Relaxed crystal structures

ZnHfN2 (P63mc), relaxed in r2SCAN:
{"group": "P6_3mc", "cell": {"a": 3.251, "c": 10.542}, "sites": [["Hf", "2b", "1/3", "2/3", 0], ["N", "2b", "2/3", "1/3", 0.1276], ["Zn", "2a", 0, 0, 0.2246], ["N", "2a", 0, 0, 0.4078]]}

Zn3HfTaN5 (P21), relaxed in r2SCAN:
{"group": "P2_1", "cell": {"a": 8.839, "b": 5.286, "c": 5.86, "beta": 109.83}, "sites": [["Hf", "2a", 0.8947, 0, 0.0365], ["Zn", "2a", 0.1042, -0.0037, 0.6341], ["Zn", "2a", 0.3073, -0.0023, 0.2412], ["Zn", "2a", 0.4932, 0.0061, 0.8388], ["Ta", "2a", 0.6946, 0.004, 0.4325], ["N", "2a", 0.9031, 0.3878, 0.0302], ["N", "2a", 0.1102, 0.3858, 0.6287], ["N", "2a", 0.3037, 0.3889, 0.2464], ["N", "2a", 0.4933, 0.3906, 0.8254], ["N", "2a", 0.7001, 0.3673, 0.432]]}

MgZnHf2N4 (Pm), relaxed in r2SCAN:
{"group": "Pm", "cell": {"a": 5.615, "b": 3.248, "c": 5.365, "beta": 90.02}, "sites": [["Hf", "1a", 0, 0, 0], ["Hf", "1b", 0.5014, 0.5, 0.0019], ["N", "1a", 0.3329, 0, 0.2563], ["N", "1b", 0.8343, 0.5, 0.2554], ["Zn", "1a", 0.6658, 0, 0.4497], ["Mg", "1b", 0.1679, 0.5, 0.4527], ["N", "1a", 0.6666, 0, 0.8147], ["N", "1b", 0.1671, 0.5, 0.8234]]}

HgZn2WN4 (Pmn21), relaxed in r2SCAN:
{"group": "Pmn2_1", "cell": {"a": 6.763, "b": 5.72, "c": 5.515}, "sites": [["W", "2a", 0, 0.8181, 0], ["Hg", "2a", 0, 0.1734, 0.5107], ["Zn", "4b", 0.2487, 0.3327, -0.0008], ["N", "2a", 0, 0.7827, 0.3348], ["N", "2a", 0, 0.1408, 0.922], ["N", "4b", 0.2819, 0.336, 0.3656]]}
